Relaxed structures from a DFT study of Cl at the coincidence interface of Rh(111) with β-Si3N4(0001)

They can include metastable forms and reference structures, such as a clean host or a free molecule. Learned potentials proposed many of the starting structures, and made any amorphous part.

A periodic cell (ClN96Rh125Si72), relaxed in r2SCAN with the first 67 atoms held:
294
Lattice="13.4368 0 0 -6.7184 11.6366 0 0 0 22.7301" pbc="T T T"
Rh 10.272 2.327 1.402
Rh 6.217 4.758 1.366
Rh -0.51 6.887 1.366
Rh 3.595 9.337 1.402
Rh -5.709 11.634 1.366
Rh -0.433 11.614 1.402
Rh -0.466 2.345 1.535
Rh 4.921 2.306 1.535
Rh 8.904 4.659 1.485
Rh 2.261 6.991 1.535
Rh -1.768 9.264 1.485
Rh 6.298 9.356 1.485
Rh 11.728 0.051 1.618
Rh 7.529 2.377 1.618
Rh 0.896 9.215 1.618
Rh 3.647 0.031 1.661
Rh 8.957 0.002 1.681
Rh 2.267 2.318 1.717
Rh -1.8 4.586 1.661
Rh 0.871 4.637 1.717
Rh 3.578 4.687 1.717
Rh -3.114 6.835 1.651
Rh 4.869 7.025 1.661
Rh 7.474 7.039 1.651
Rh -4.362 9.404 1.651
N 11.208 1.064 20.898
N 2.041 1.397 20.892
N 6.912 1.42 20.898
N 4.489 4.951 20.892
N 0.186 5.294 20.892
N 8.804 5.269 20.897
N -2.246 8.872 20.897
N 6.876 9.138 20.897
N 2.033 9.158 20.898
Si 5.164 1.6 20.961
Si -1.199 2.488 20.961
Si 9.484 3.67 20.998
Si -1.53 5.523 21.014
Si 5.545 6.323 21.014
Si 2.751 7.554 20.961
Si 5.152 9.348 20.998
Si -1.201 10.26 20.998
Si -4.018 11.432 21.014
N -2.229 3.908 21.07
N 4.496 7.736 21.07
N -2.269 11.634 21.07
N 2.239 3.881 22.198
N 8.957 0.002 22.286
Si 10.708 0.246 22.33
Si 7.87 1.396 22.33
Si 1.521 2.25 22.301
N -0.155 2.424 22.279
N 4.697 2.535 22.279
Si 4.01 4.075 22.301
Si 1.185 5.318 22.301
N 2.175 6.682 22.279
N -4.48 7.76 22.282
Si 1.574 10 22.33
N 9.006 2.753 22.417
Si 8.342 6.039 22.371
N 6.59 6.101 22.415
N -1.86 6.539 22.415
Si -2.683 8.087 22.371
Si 7.775 9.152 22.371
N 4.597 10.22 22.417
N -0.169 10.305 22.417
N -4.733 10.638 22.415
Rh 6.279 1.524 3.684
Rh 11.614 1.544 3.689
Rh 8.921 6.18 3.747
Rh -3.11 8.512 3.748
Rh 2.245 8.55 3.69
Rh 7.601 8.567 3.75
Rh 0.877 1.525 3.76
Rh 3.621 1.548 3.825
Rh 8.949 1.555 3.792
Rh -0.473 3.834 3.824
Rh 4.941 3.875 3.762
Rh 7.596 3.885 3.798
Rh 10.294 3.851 3.795
Rh -1.778 6.19 3.78
Rh 0.878 6.222 3.76
Rh 3.553 6.241 3.826
Rh 6.247 6.199 3.795
Rh -0.458 8.514 3.805
Rh 4.902 8.543 3.799
Rh 0.876 10.843 3.79
Rh 3.588 10.849 3.801
Rh -4.48 10.871 3.794
Rh -1.78 10.861 3.804
Rh 6.276 10.858 3.811
Rh 2.233 3.872 3.876
Rh 2.211 0.781 5.95
Rh 7.611 0.764 5.936
Rh 10.296 5.423 5.938
Rh 8.946 7.748 5.881
Rh 10.301 0.75 5.951
Rh 4.938 0.775 5.985
Rh 12.962 0.77 5.981
Rh 0.864 3.096 6.013
Rh 3.581 3.077 6.016
Rh 6.263 3.075 5.956
Rh 8.959 3.101 5.975
Rh 11.63 3.064 5.983
Rh -0.437 5.426 5.952
Rh 2.243 5.437 6.012
Rh 4.912 5.402 5.952
Rh 7.601 5.419 5.962
Rh -1.796 7.738 5.965
Rh 0.891 7.758 5.981
Rh 3.552 7.76 5.989
Rh 6.263 7.756 5.961
Rh -3.145 10.066 5.964
Rh -0.47 10.066 5.988
Rh 2.214 10.065 5.952
Rh 4.922 10.063 5.997
Rh 7.607 10.084 5.971
Rh 3.533 0.011 8.091
Rh 6.253 0.004 8.134
Rh 7.628 2.308 8.117
Rh -1.77 4.645 8.096
Rh 6.267 4.617 8.109
Rh 4.911 6.933 8.1
Rh -3.187 6.98 8.12
Rh -0.448 6.981 8.139
Rh 7.65 6.984 8.138
Rh -4.491 9.247 8.135
Rh -5.858 11.634 8.132
Rh 2.226 11.6 8.122
Rh 2.214 2.31 8.165
Rh 10.322 2.28 8.15
Rh 3.593 4.63 8.185
Rh 8.983 4.646 8.165
Rh 0.891 4.652 8.16
Rh -1.841 9.307 8.179
Rh 0.819 9.296 8.208
Rh 3.533 9.267 8.158
Rh 6.259 9.251 8.185
Rh 4.933 11.561 8.201
Rh -0.444 2.304 8.266
Rh 4.911 2.325 8.262
Rh 2.213 6.954 8.272
Rh -1.851 6.235 10.177
Rh 6.323 6.187 10.185
Rh -4.538 10.793 10.183
Rh 6.366 1.549 10.328
Rh 8.982 1.49 10.273
Rh 7.702 3.824 10.274
Rh 10.434 3.805 10.312
Rh 2.226 3.859 10.296
Rh 4.799 8.387 10.296
Rh 3.543 10.784 10.335
Rh -1.878 10.993 10.281
Rh 11.608 1.383 10.364
Rh 2.083 8.58 10.371
Rh 0.826 10.87 10.358
Rh 0.907 1.46 10.523
Rh 3.529 1.683 10.508
Rh -0.319 3.819 10.489
Rh 4.904 3.983 10.548
Rh 3.393 6.121 10.545
Rh 0.771 6.2 10.489
Rh 8.964 6.172 10.498
Rh -3.176 8.543 10.469
Rh -0.559 8.543 10.493
Rh 7.59 8.48 10.484
Rh 6.251 10.766 10.458
N 2.083 1.38 12.274
Cl 6.694 3.902 12.317
N 4.342 5.153 12.283
N 0.157 5.295 12.28
Si -1.566 5.569 12.325
Si 5.615 6.404 12.333
N -2.118 8.705 12.265
N 6.984 9.29 12.293
Si 5.272 9.516 12.332
Si -1.102 10.11 12.33
Si -4.039 11.376 12.31
N 6.779 1.147 12.374
N 11.28 1.196 12.392
Si 5.088 1.496 12.364
Si -1.152 2.562 12.366
Si 9.36 3.81 12.361
N 11.141 3.941 12.38
N 8.961 5.474 12.415
Si 2.852 7.522 12.393
N 4.61 7.871 12.391
N 2.166 9.081 12.387
N -2.259 11.464 12.375
N 8.988 0.003 13.629
N 2.232 3.891 13.597
Si 10.722 0.256 13.687
Si 7.905 1.374 13.655
Si 1.572 2.287 13.685
N 4.615 2.468 13.74
N 8.934 2.83 13.731
Si 3.945 4.117 13.663
Si 1.196 5.29 13.682
N -4.44 7.847 13.721
Si -2.7 7.952 13.717
Si 7.949 9.223 13.732
Si 1.596 10.016 13.685
N -0.155 2.511 13.779
Si 8.303 6.259 13.758
N -1.989 6.38 13.796
N 6.559 6.439 13.793
N 2.254 6.681 13.786
N -0.155 10.141 13.768
N 4.749 10.309 13.765
N -4.492 10.625 13.792
N 6.951 1.45 15.146
N 4.515 4.918 15.133
N 4.509 0.015 15.151
N 11.215 1.06 15.177
N 2.027 1.436 15.16
Si 5.203 1.631 15.169
Si -1.186 2.472 15.19
Si 9.448 3.701 15.174
N -2.232 3.889 15.157
N 0.236 5.317 15.159
N 8.736 5.318 15.187
Si -1.512 5.496 15.202
Si 5.532 6.369 15.191
Si 2.732 7.584 15.199
N 4.481 7.781 15.162
N -2.21 8.807 15.174
N 2.038 9.19 15.179
N 6.947 9.219 15.177
Si 5.2 9.396 15.185
Si -1.173 10.22 15.185
Si -3.963 11.474 15.201
N 8.965 0.017 16.592
Si 10.711 0.207 16.602
Si 7.926 1.434 16.589
Si 1.543 2.284 16.6
N -0.209 2.459 16.627
N 4.728 2.479 16.611
N 8.95 2.865 16.621
N 2.256 3.893 16.581
Si 4.006 4.083 16.585
Si 1.211 5.307 16.6
Si 8.255 6.16 16.626
N 6.501 6.338 16.642
N -1.995 6.357 16.64
N 2.234 6.737 16.63
N -4.473 7.771 16.62
Si -2.723 7.962 16.61
Si 7.927 9.192 16.614
Si 1.545 10.045 16.606
N -0.207 10.216 16.635
N 4.717 10.238 16.632
N -4.476 10.621 16.636
N 11.217 1.037 18.05
N 2.009 1.419 18.044
N 6.948 1.451 18.038
N 4.506 4.916 18.038
N 0.225 5.326 18.042
N 4.484 0.009 18.086
Si 5.195 1.618 18.055
Si -1.195 2.47 18.065
Si 9.456 3.695 18.075
N -2.235 3.89 18.088
N 8.727 5.296 18.061
Si -1.527 5.502 18.088
Si 5.527 6.349 18.089
Si 2.737 7.578 18.069
N 4.485 7.767 18.092
N -2.217 8.8 18.055
N 2.007 9.181 18.05
N 6.941 9.208 18.053
Si 5.189 9.377 18.077
Si -1.194 10.231 18.077
Si -3.983 11.452 18.089
N 8.959 0.006 19.509
Si 10.708 0.189 19.48
Si 7.926 1.429 19.478
Si 1.527 2.274 19.479
N -0.222 2.457 19.498
N 4.712 2.463 19.491
N 8.964 2.847 19.523
N 2.243 3.885 19.491
Si 3.996 4.07 19.473
Si 1.204 5.308 19.478
Si 8.259 6.151 19.499
N 6.51 6.324 19.537
N -2.005 6.363 19.535
N 2.237 6.732 19.496
N -4.478 7.764 19.519
Si -2.73 7.964 19.492
Si 7.912 9.176 19.495
Si 1.525 10.037 19.484
N -0.222 10.226 19.528
N 4.7 10.218 19.527
N -4.499 10.604 19.533

A periodic cell (ClN96Rh124Si72), relaxed in r2SCAN with the first 67 atoms held:
293
Lattice="13.4368 0 0 -6.7184 11.6366 0 0 0 22.7301" pbc="T T T"
Rh 10.272 2.327 1.402
Rh 6.217 4.758 1.366
Rh -0.51 6.887 1.366
Rh 3.595 9.337 1.402
Rh -5.709 11.634 1.366
Rh -0.433 11.614 1.402
Rh -0.466 2.345 1.535
Rh 4.921 2.306 1.535
Rh 8.904 4.659 1.485
Rh 2.261 6.991 1.535
Rh -1.768 9.264 1.485
Rh 6.298 9.356 1.485
Rh 11.728 0.051 1.618
Rh 7.529 2.377 1.618
Rh 0.896 9.215 1.618
Rh 3.647 0.031 1.661
Rh 8.957 0.002 1.681
Rh 2.267 2.318 1.717
Rh -1.8 4.586 1.661
Rh 0.871 4.637 1.717
Rh 3.578 4.687 1.717
Rh -3.114 6.835 1.651
Rh 4.869 7.025 1.661
Rh 7.474 7.039 1.651
Rh -4.362 9.404 1.651
N 11.208 1.064 20.898
N 2.041 1.397 20.892
N 6.912 1.42 20.898
N 4.489 4.951 20.892
N 0.186 5.294 20.892
N 8.804 5.269 20.897
N -2.246 8.872 20.897
N 6.876 9.138 20.897
N 2.033 9.158 20.898
Si 5.164 1.6 20.961
Si -1.199 2.488 20.961
Si 9.484 3.67 20.998
Si -1.53 5.523 21.014
Si 5.545 6.323 21.014
Si 2.751 7.554 20.961
Si 5.152 9.348 20.998
Si -1.201 10.26 20.998
Si -4.018 11.432 21.014
N -2.229 3.908 21.07
N 4.496 7.736 21.07
N -2.269 11.634 21.07
N 2.239 3.881 22.198
N 8.957 0.002 22.286
Si 10.708 0.246 22.33
Si 7.87 1.396 22.33
Si 1.521 2.25 22.301
N -0.155 2.424 22.279
N 4.697 2.535 22.279
Si 4.01 4.075 22.301
Si 1.185 5.318 22.301
N 2.175 6.682 22.279
N -4.48 7.76 22.282
Si 1.574 10 22.33
N 9.006 2.753 22.417
Si 8.342 6.039 22.371
N 6.59 6.101 22.415
N -1.86 6.539 22.415
Si -2.683 8.087 22.371
Si 7.775 9.152 22.371
N 4.597 10.22 22.417
N -0.169 10.305 22.417
N -4.733 10.638 22.415
Rh 6.277 1.544 3.699
Rh 11.611 1.555 3.687
Rh 8.919 6.187 3.749
Rh 2.246 8.556 3.699
Rh 7.599 8.574 3.747
Rh 0.875 1.534 3.759
Rh 3.619 1.555 3.821
Rh 8.948 1.568 3.79
Rh -0.476 3.843 3.825
Rh 4.94 3.884 3.763
Rh 7.595 3.897 3.8
Rh 10.289 3.863 3.8
Rh -1.788 6.193 3.788
Rh 0.872 6.229 3.755
Rh 3.551 6.245 3.821
Rh 6.246 6.205 3.797
Rh -3.122 8.515 3.76
Rh -0.464 8.521 3.801
Rh 4.904 8.55 3.791
Rh -4.483 10.879 3.789
Rh -1.78 10.868 3.79
Rh 0.871 10.857 3.782
Rh 3.586 10.861 3.794
Rh 6.276 10.866 3.805
Rh 2.233 3.881 3.873
Rh 2.211 0.79 5.947
Rh 7.606 0.789 5.942
Rh 8.941 7.761 5.893
Rh 2.2 10.09 5.937
Rh 4.937 0.787 5.974
Rh 10.294 0.768 5.95
Rh 12.962 0.784 5.965
Rh 0.864 3.109 6.008
Rh 3.581 3.086 6.006
Rh 6.261 3.097 5.975
Rh 8.952 3.118 5.979
Rh 11.629 3.08 5.983
Rh -0.443 5.441 5.951
Rh 4.911 5.423 5.957
Rh 7.589 5.437 5.977
Rh 10.281 5.436 5.964
Rh 2.241 5.45 6.008
Rh -1.794 7.752 5.961
Rh 0.888 7.77 5.977
Rh 3.542 7.785 5.973
Rh 6.256 7.765 5.965
Rh -3.14 10.083 5.951
Rh -0.474 10.086 5.98
Rh 4.913 10.078 5.978
Rh 7.602 10.094 5.972
Rh 0.857 0.019 8.118
Rh 3.539 0.025 8.083
Rh 6.249 0.04 8.14
Rh 8.931 0 8.115
Rh 10.322 2.308 8.144
Rh -1.77 4.662 8.095
Rh 6.26 4.652 8.138
Rh -3.191 7.002 8.139
Rh -0.448 6.993 8.133
Rh 4.893 6.953 8.105
Rh 7.621 6.998 8.112
Rh -4.492 9.269 8.135
Rh 3.514 9.303 8.136
Rh 2.214 2.325 8.16
Rh 7.625 2.355 8.152
Rh 0.889 4.667 8.157
Rh 3.591 4.653 8.16
Rh 8.971 4.668 8.183
Rh -1.841 9.328 8.168
Rh 0.816 9.315 8.185
Rh 6.235 9.268 8.172
Rh 4.922 11.599 8.157
Rh -0.441 2.326 8.261
Rh 4.906 2.345 8.264
Rh 2.208 6.969 8.265
Rh -1.827 6.264 10.185
Rh -4.531 10.822 10.183
Rh 8.981 1.538 10.303
Rh 10.461 3.829 10.301
Rh 2.225 3.877 10.288
Rh 4.753 8.461 10.265
Rh 3.53 10.845 10.299
Rh 0.836 10.896 10.321
Rh -1.864 11.016 10.286
Rh 11.618 1.415 10.354
Rh 6.372 1.608 10.356
Rh 7.701 3.821 10.35
Rh 4.933 3.926 10.407
Rh -0.524 8.572 10.447
Rh 2.095 8.625 10.356
Rh 7.628 8.614 10.443
Rh 6.218 10.826 10.372
Rh 0.912 1.476 10.525
Rh 3.536 1.704 10.517
Rh -0.305 3.83 10.499
Rh 3.417 6.119 10.485
Rh 0.786 6.214 10.504
Rh 9.096 6.15 10.517
Rh -3.145 8.577 10.454
Cl 6.648 6.4 10.702
N 2.092 1.366 12.279
Si 9.324 3.708 12.341
N 4.559 4.996 12.262
N 0.157 5.269 12.278
Si -1.566 5.541 12.318
N 4.596 7.825 12.349
N -2.15 8.713 12.283
N 6.988 9.189 12.345
Si 5.312 9.485 12.316
Si -1.12 10.096 12.323
Si -4.024 11.363 12.319
N 11.278 1.189 12.389
N 6.783 1.357 12.387
Si 5.092 1.537 12.369
Si -1.159 2.56 12.364
N 11.106 3.925 12.379
N 8.742 5.308 12.373
Si 2.815 7.497 12.352
N 2.147 9.056 12.386
N -2.238 11.487 12.38
Si 5.532 6.368 12.492
N 2.271 3.885 13.574
N 2.257 11.634 13.612
Si 10.719 0.233 13.671
Si 7.892 1.383 13.674
Si 1.585 2.283 13.678
Si 3.999 4.094 13.664
Si 1.21 5.266 13.674
N -4.444 7.765 13.707
Si -2.709 7.924 13.715
Si 7.961 9.167 13.74
Si 1.592 10.008 13.674
N 4.748 10.278 13.745
N -0.148 2.512 13.772
N 4.651 2.473 13.762
N 8.889 2.827 13.758
Si 8.291 6.177 13.763
N -2.01 6.344 13.785
N 6.55 6.355 13.842
N 2.273 6.654 13.768
N -0.158 10.155 13.753
N -4.476 10.58 13.791
N 0.24 5.303 15.149
N 4.503 0 15.154
N 11.216 1.037 15.164
N 2.028 1.422 15.153
N 6.948 1.417 15.167
Si 5.207 1.613 15.183
Si -1.183 2.45 15.182
Si 9.449 3.679 15.185
N -2.231 3.865 15.155
N 4.509 4.907 15.153
N 8.743 5.292 15.203
Si -1.512 5.472 15.195
Si 5.525 6.343 15.247
Si 2.736 7.569 15.184
N 4.489 7.761 15.161
N -2.207 8.786 15.166
N 2.035 9.174 15.167
N 6.956 9.186 15.184
Si 5.209 9.38 15.176
Si -1.175 10.209 15.176
Si -3.966 11.454 15.197
Si 10.715 0.191 16.595
Si 7.928 1.413 16.6
Si 1.541 2.268 16.596
N -0.209 2.441 16.622
N 4.725 2.466 16.619
N 8.953 2.845 16.632
N 2.251 3.879 16.578
Si 3.999 4.067 16.595
Si 1.21 5.297 16.595
Si 8.266 6.149 16.636
N -1.992 6.34 16.632
N 2.236 6.727 16.621
N -4.466 7.759 16.62
Si -2.716 7.948 16.608
Si 7.931 9.179 16.621
Si 1.544 10.028 16.598
N -0.209 10.2 16.627
N 4.723 10.223 16.623
N -4.478 10.611 16.637
N 2.25 11.635 16.589
N 6.511 6.323 16.668
N 11.219 1.025 18.044
N 2.009 1.41 18.043
N 6.949 1.438 18.045
N 4.503 4.908 18.043
N 0.226 5.32 18.039
N 2.007 9.171 18.046
N 4.485 -0.001 18.087
Si 5.196 1.608 18.062
Si -1.194 2.459 18.061
Si 9.459 3.684 18.08
N -2.232 3.88 18.087
N 8.735 5.287 18.068
Si -1.526 5.492 18.086
Si 5.526 6.339 18.105
Si 2.736 7.569 18.064
N 4.486 7.757 18.091
N -2.213 8.789 18.051
N 6.943 9.198 18.057
Si 5.192 9.368 18.075
Si -1.191 10.221 18.073
Si -3.982 11.444 18.089
N 8.961 0.001 19.508
Si 10.709 0.184 19.48
Si 7.928 1.423 19.482
Si 1.526 2.269 19.477
N -0.223 2.451 19.495
N 4.711 2.459 19.493
N 8.966 2.841 19.527
N 2.241 3.88 19.491
Si 3.994 4.064 19.477
Si 1.204 5.305 19.477
Si 8.263 6.148 19.501
N 6.513 6.32 19.543
N -2.004 6.358 19.531
N 2.237 6.728 19.494
N -4.476 7.761 19.518
Si -2.728 7.96 19.492
Si 7.913 9.173 19.498
Si 1.526 10.032 19.48
N -0.221 10.22 19.525
N 4.701 10.213 19.523
N -4.498 10.601 19.534

A periodic cell (ClN96Rh124Si72), relaxed in r2SCAN with the first 67 atoms held:
293
Lattice="13.4368 0 0 -6.7184 11.6366 0 0 0 22.7301" pbc="T T T"
Rh 10.272 2.327 1.402
Rh 6.217 4.758 1.366
Rh -0.51 6.887 1.366
Rh 3.595 9.337 1.402
Rh -5.709 11.634 1.366
Rh -0.433 11.614 1.402
Rh -0.466 2.345 1.535
Rh 4.921 2.306 1.535
Rh 8.904 4.659 1.485
Rh 2.261 6.991 1.535
Rh -1.768 9.264 1.485
Rh 6.298 9.356 1.485
Rh 11.728 0.051 1.618
Rh 7.529 2.377 1.618
Rh 0.896 9.215 1.618
Rh 3.647 0.031 1.661
Rh 8.957 0.002 1.681
Rh 2.267 2.318 1.717
Rh -1.8 4.586 1.661
Rh 0.871 4.637 1.717
Rh 3.578 4.687 1.717
Rh -3.114 6.835 1.651
Rh 4.869 7.025 1.661
Rh 7.474 7.039 1.651
Rh -4.362 9.404 1.651
N 11.208 1.064 20.898
N 2.041 1.397 20.892
N 6.912 1.42 20.898
N 4.489 4.951 20.892
N 0.186 5.294 20.892
N 8.804 5.269 20.897
N -2.246 8.872 20.897
N 6.876 9.138 20.897
N 2.033 9.158 20.898
Si 5.164 1.6 20.961
Si -1.199 2.488 20.961
Si 9.484 3.67 20.998
Si -1.53 5.523 21.014
Si 5.545 6.323 21.014
Si 2.751 7.554 20.961
Si 5.152 9.348 20.998
Si -1.201 10.26 20.998
Si -4.018 11.432 21.014
N -2.229 3.908 21.07
N 4.496 7.736 21.07
N -2.269 11.634 21.07
N 2.239 3.881 22.198
N 8.957 0.002 22.286
Si 10.708 0.246 22.33
Si 7.87 1.396 22.33
Si 1.521 2.25 22.301
N -0.155 2.424 22.279
N 4.697 2.535 22.279
Si 4.01 4.075 22.301
Si 1.185 5.318 22.301
N 2.175 6.682 22.279
N -4.48 7.76 22.282
Si 1.574 10 22.33
N 9.006 2.753 22.417
Si 8.342 6.039 22.371
N 6.59 6.101 22.415
N -1.86 6.539 22.415
Si -2.683 8.087 22.371
Si 7.775 9.152 22.371
N 4.597 10.22 22.417
N -0.169 10.305 22.417
N -4.733 10.638 22.415
Rh 6.292 1.533 3.69
Rh 11.623 1.55 3.687
Rh 8.935 6.184 3.739
Rh -3.094 8.523 3.741
Rh 2.256 8.559 3.69
Rh 7.613 8.572 3.744
Rh 0.887 1.53 3.761
Rh 3.635 1.553 3.819
Rh 8.963 1.563 3.795
Rh -0.462 3.836 3.828
Rh 4.956 3.882 3.755
Rh 7.605 3.882 3.815
Rh 10.306 3.856 3.801
Rh -1.774 6.19 3.782
Rh 0.89 6.226 3.755
Rh 3.565 6.248 3.827
Rh 6.257 6.203 3.789
Rh -0.443 8.522 3.801
Rh 4.915 8.55 3.796
Rh -4.47 10.88 3.787
Rh -1.763 10.871 3.794
Rh 0.893 10.857 3.796
Rh 3.601 10.858 3.801
Rh 6.289 10.866 3.805
Rh 2.249 3.878 3.872
Rh 2.237 0.79 5.948
Rh -0.425 5.443 5.939
Rh 4.935 5.417 5.95
Rh 7.628 5.438 5.945
Rh -4.467 7.759 5.865
Rh -3.119 10.075 5.944
Rh -0.448 0.778 5.976
Rh 4.967 0.79 5.976
Rh 7.637 0.79 5.957
Rh 10.322 0.765 5.955
Rh 0.882 3.105 6.005
Rh 3.597 3.081 5.999
Rh 6.298 3.101 5.98
Rh 8.985 3.115 5.988
Rh 11.655 3.074 5.988
Rh -3.128 5.435 5.956
Rh 2.258 5.448 6.003
Rh -1.776 7.753 5.953
Rh 0.912 7.769 5.97
Rh 3.573 7.776 5.988
Rh 6.285 7.767 5.958
Rh -5.809 10.094 5.963
Rh -0.45 10.087 5.981
Rh 2.233 10.082 5.957
Rh 4.942 10.076 5.99
Rh 0.899 0.009 8.136
Rh 3.566 0.028 8.085
Rh 8.979 0.003 8.13
Rh 10.358 2.311 8.149
Rh 3.602 4.641 8.14
Rh -1.735 4.664 8.093
Rh 0.909 4.668 8.149
Rh 6.31 4.661 8.126
Rh 4.929 6.949 8.099
Rh -3.159 7.008 8.123
Rh -0.42 6.995 8.125
Rh 7.674 7.011 8.109
Rh -4.459 9.261 8.111
Rh 6.288 0.044 8.154
Rh 2.249 2.308 8.176
Rh 4.988 2.351 8.167
Rh 7.68 2.383 8.207
Rh 9.017 4.678 8.171
Rh -1.811 9.334 8.173
Rh 0.858 9.314 8.174
Rh 3.562 9.29 8.155
Rh 6.282 9.269 8.178
Rh 4.962 11.588 8.187
Rh -0.412 2.323 8.27
Rh 2.24 6.965 8.265
Rh 6.38 6.243 10.178
Rh -1.815 6.27 10.177
Rh -4.504 10.784 10.161
Rh 9.062 1.554 10.339
Rh 2.186 3.866 10.273
Rh 10.488 3.853 10.292
Rh 4.818 8.402 10.3
Rh 3.587 10.809 10.326
Rh 0.895 10.889 10.3
Rh -1.833 11.021 10.254
Rh 11.659 1.411 10.367
Rh 6.479 1.585 10.38
Rh 5.11 4.054 10.434
Rh -0.492 8.578 10.413
Rh 2.129 8.602 10.357
Rh 6.277 10.784 10.419
Rh 0.957 1.423 10.497
Rh -0.298 3.798 10.525
Rh 7.729 3.918 10.453
Rh 3.45 6.102 10.524
Rh 0.8 6.209 10.48
Rh 9.015 6.218 10.462
Rh 7.622 8.511 10.494
Rh -3.139 8.556 10.467
Cl 3.755 2.28 10.918
Si 9.3 3.691 12.333
N 4.486 4.996 12.273
N 0.135 5.263 12.269
N 8.617 5.274 12.28
Si -1.586 5.566 12.315
Si 5.588 6.347 12.309
N -2.23 8.743 12.307
N 6.975 9.266 12.305
Si 5.268 9.489 12.327
Si -1.197 10.109 12.311
Si -4.116 11.37 12.325
N -2.311 11.541 12.32
N 1.75 1.205 12.399
N 11.218 1.219 12.396
N 6.776 1.365 12.413
Si -1.225 2.599 12.397
N 11.056 3.964 12.387
Si 2.822 7.492 12.372
N 4.592 7.831 12.384
N 2.12 9.042 12.388
Si 5.115 1.485 12.485
N 2.215 3.836 13.589
N 2.229 11.628 13.621
Si 10.691 0.242 13.682
Si 7.88 1.382 13.701
Si 1.47 2.237 13.71
Si 3.94 4.084 13.678
Si 1.181 5.241 13.674
Si 8.211 6.155 13.711
N 8.94 7.735 13.679
Si -2.764 7.928 13.724
Si 7.939 9.162 13.732
Si 1.549 10.003 13.665
N -0.208 10.169 13.73
N 4.629 2.468 13.798
N -0.236 2.57 13.812
N 8.867 2.83 13.763
N 6.496 6.339 13.781
N -2.04 6.357 13.784
N 2.251 6.632 13.768
N 4.729 10.294 13.753
N -4.448 10.526 13.807
N 4.48 0.004 15.16
N 11.177 1.046 15.178
N 1.975 1.399 15.177
N 6.927 1.418 15.186
Si 5.185 1.614 15.22
Si -1.239 2.472 15.213
Si 9.412 3.69 15.188
N 11.158 3.885 15.179
N 4.466 4.905 15.151
N 0.21 5.309 15.151
N 8.698 5.292 15.164
Si -1.542 5.483 15.197
Si 5.489 6.34 15.192
Si 2.705 7.563 15.18
N 4.455 7.767 15.152
N -2.24 8.783 15.171
N 1.992 9.167 15.159
N 6.93 9.183 15.174
Si 5.182 9.378 15.178
Si -1.207 10.205 15.173
Si -3.992 11.443 15.201
Si 10.692 0.19 16.605
Si 7.911 1.412 16.613
Si 1.511 2.264 16.608
N -0.24 2.45 16.636
N 4.703 2.471 16.641
N 8.927 2.848 16.635
N 2.224 3.875 16.585
Si 3.971 4.072 16.6
Si 1.186 5.296 16.594
Si 8.233 6.149 16.608
N -2.013 6.344 16.639
N 6.479 6.322 16.631
N 2.214 6.725 16.621
N 8.948 7.756 16.61
Si -2.74 7.948 16.614
Si 7.91 9.175 16.615
Si 1.519 10.024 16.595
N -0.233 10.198 16.621
N 4.705 10.224 16.627
N -4.494 10.601 16.645
N 2.228 11.631 16.597
N 1.991 1.407 18.049
N 4.487 4.911 18.042
N 0.21 5.322 18.043
N 8.712 5.29 18.049
N 1.992 9.17 18.042
N 4.47 0 18.091
N 11.202 1.026 18.051
N 6.934 1.436 18.056
Si 5.181 1.608 18.075
Si -1.213 2.462 18.074
Si 9.441 3.689 18.078
N 11.186 3.883 18.097
Si -1.541 5.494 18.089
Si 5.514 6.34 18.087
Si 2.723 7.567 18.06
N 4.472 7.758 18.087
N -2.23 8.79 18.054
N 6.929 9.195 18.056
Si 5.178 9.366 18.075
Si -1.207 10.22 18.074
Si -3.998 11.441 18.091
N 8.954 -0.001 19.511
Si 10.702 0.182 19.484
Si 7.923 1.423 19.485
Si 1.519 2.269 19.481
N -0.229 2.453 19.498
N 4.703 2.462 19.501
N 8.957 2.844 19.528
N 2.234 3.881 19.493
Si 3.986 4.068 19.479
Si 1.197 5.306 19.476
Si 8.254 6.146 19.493
N 6.504 6.319 19.531
N -2.012 6.359 19.536
N 2.231 6.729 19.495
N 8.954 7.759 19.516
Si -2.736 7.96 19.496
Si 7.907 9.171 19.495
Si 1.519 10.03 19.479
N -0.228 10.22 19.522
N 4.694 10.211 19.526
N -4.505 10.598 19.537
